Relaxed crystal structures

Rb2PbCl2F4 (I4/mmm), relaxed in r2SCAN:
{"group": "I4/mmm", "cell": {"a": 7.318, "c": 9.166}, "sites": [["Rb", "4d", 0, 0.5, 0.25], ["Pb", "2a", 0, 0, 0], ["Cl", "4e", 0, 0, 0.2729], ["F", "8i", 0.2855, 0, 0]]}

RbTi3PbBi4 (P6/mmm), relaxed in r2SCAN:
{"group": "P6/mmm", "cell": {"a": 5.837, "c": 9.461}, "sites": [["Rb", "1a", 0, 0, 0], ["Ti", "3g", 0.5, 0, 0.5], ["Pb", "1b", 0, 0, 0.5], ["Bi", "4h", "1/3", "2/3", 0.2442]]}

RbTi3PbBi4 (P6/mmm), no spin, relaxed in r2SCAN:
{"group": "P6/mmm", "cell": {"a": 5.801, "c": 9.541}, "sites": [["Rb", "1a", 0, 0, 0], ["Ti", "3g", 0.5, 0, 0.5], ["Pb", "1b", 0, 0, 0.5], ["Bi", "4h", "1/3", "2/3", 0.2451]]}

RbPbY4Te4 (R-3m), relaxed in r2SCAN:
{"group": "R-3m", "cell": {"a": 4.444, "c": 57.879}, "sites": [["Rb", "3a", 0, 0, 0], ["Pb", "3b", 0, 0, 0.5], ["Te", "6c", 0, 0, 0.1048], ["Y", "6c", 0, 0, 0.1954], ["Te", "6c", 0, 0, 0.2891], ["Y", "6c", 0, 0, 0.407]]}

RbPbLu4Te4 (R-3m), relaxed in r2SCAN:
{"group": "R-3m", "cell": {"a": 4.364, "c": 57.047}, "sites": [["Rb", "3a", 0, 0, 0], ["Pb", "3b", 0, 0, 0.5], ["Te", "6c", 0, 0, 0.1053], ["Lu", "6c", 0, 0, 0.1948], ["Te", "6c", 0, 0, 0.2879], ["Lu", "6c", 0, 0, 0.4078]]}

RbPb2Lu4Te3 (R-3m), relaxed in r2SCAN:
{"group": "R-3m", "cell": {"a": 4.33, "c": 58.555}, "sites": [["Rb", "3a", 0, 0, 0], ["Te", "3b", 0, 0, 0.5], ["Pb", "6c", 0, 0, 0.105], ["Lu", "6c", 0, 0, 0.1992], ["Te", "6c", 0, 0, 0.2886], ["Lu", "6c", 0, 0, 0.4068]]}

RbPbLu4Te4 (P-3m1), relaxed in r2SCAN:
{"group": "P-3m1", "cell": {"a": 4.284, "c": 19.881}, "sites": [["Rb", "1a", 0, 0, 0], ["Pb", "1b", 0, 0, 0.5], ["Te", "2d", "1/3", "2/3", 0.1324], ["Lu", "2d", "2/3", "1/3", 0.2198], ["Te", "2d", "1/3", "2/3", 0.319], ["Lu", "2d", "2/3", "1/3", 0.4173]]}

RbPbLu4Te4 (P63/mmc), relaxed in r2SCAN:
{"group": "P6_3/mmc", "cell": {"a": 4.362, "c": 38.307}, "sites": [["Rb", "2a", 0, 0, 0], ["Pb", "2d", "2/3", "1/3", 0.25], ["Te", "4f", "1/3", "2/3", 0.0676], ["Lu", "4f", "2/3", "1/3", 0.1108], ["Te", "4e", 0, 0, 0.157], ["Lu", "4f", "1/3", "2/3", 0.2053]]}

Lu2PbTe (R-3m), no spin, relaxed in r2SCAN:
{"group": "R-3m", "cell": {"a": 4.341, "c": 21.261}, "sites": [["Pb", "3a", 0, 0, 0], ["Te", "3b", 0, 0, 0.5], ["Lu", "6c", 0, 0, 0.2556]]}

LuTe (P-6m2), no spin, relaxed in r2SCAN:
{"group": "P-6m2", "cell": {"a": 4.008, "c": 3.974}, "sites": [["Lu", "1a", 0, 0, 0], ["Te", "1d", "1/3", "2/3", 0.5]]}

LuTe (Fm-3m), no spin, relaxed in r2SCAN:
{"group": "Fm-3m", "cell": {"a": 6.019}, "sites": [["Lu", "4a", 0, 0, 0], ["Te", "4b", 0.5, 0.5, 0.5]]}
